Relaxed surfaces of C3Hf2Zr2Cl2 (P-3m1)

Miller indices refer to the conventional cell with roughly a = 3.4 Å, c = 14.4 Å. A slab's termination, or an adsorbate's site, needn't be the most stable one. Unless it was free, the lattice is the bulk crystal's, which may come from another functional.

A (0001) slab (3 C, 2 Cl, 2 Hf and 2 Zr atoms), relaxed in r2SCAN+D4:
9
Lattice="3.3649 0 0 -1.6824 2.9141 0 0 0 26.2643" pbc="T T F"
Cl 1.682 0.971 7.499
Zr 0 0 9.323
C 0 1.943 10.444
Hf 1.682 0.971 11.873
C 0 0 13.132
Hf 0 1.943 14.392
C 1.682 0.971 15.821
Zr 0 0 16.942
Cl 0 1.943 18.765

A (01-11) slab (12 C, 8 Cl, 8 Hf and 8 Zr atoms), relaxed in r2SCAN+D4:
36
Lattice="3.3649 0 0 -1.6824 14.718 0 0 0 28.9558" pbc="T T F"
Cl 0 10.356 6.38
Zr 1.682 11.288 8.131
C 0 12.474 8.882
Hf 1.682 13.867 9.809
Cl 1.682 9.616 10.05
C 1.682 0.621 10.33
Zr 0 11.521 11.027
Hf 0 1.967 11.056
C 1.682 3.569 11.585
C 1.682 12.854 11.783
Zr 0 4.849 12.208
Hf 0 14.358 12.486
Cl 1.682 6.874 12.563
C 0 1.152 13.094
Cl 0 10.07 13.263
Hf 1.682 2.604 13.759
Zr 1.682 12.039 13.873
C 0 4.217 14.33
C 0 13.386 14.626
Zr 1.682 5.564 15.083
Hf 0 0.281 15.197
Cl 0 7.533 15.693
C 1.682 1.733 15.862
Cl 1.682 10.729 16.393
Hf 0 3.244 16.469
Zr 0 12.754 16.747
C 1.682 4.749 17.172
C 1.682 14.034 17.371
Hf 1.682 0.918 17.9
Zr 0 6.082 17.929
C 0 2.264 18.626
Cl 1.682 7.987 18.906
Hf 1.682 3.735 19.147
C 0 5.129 20.074
Zr 1.682 6.315 20.824
Cl 0 7.247 22.576
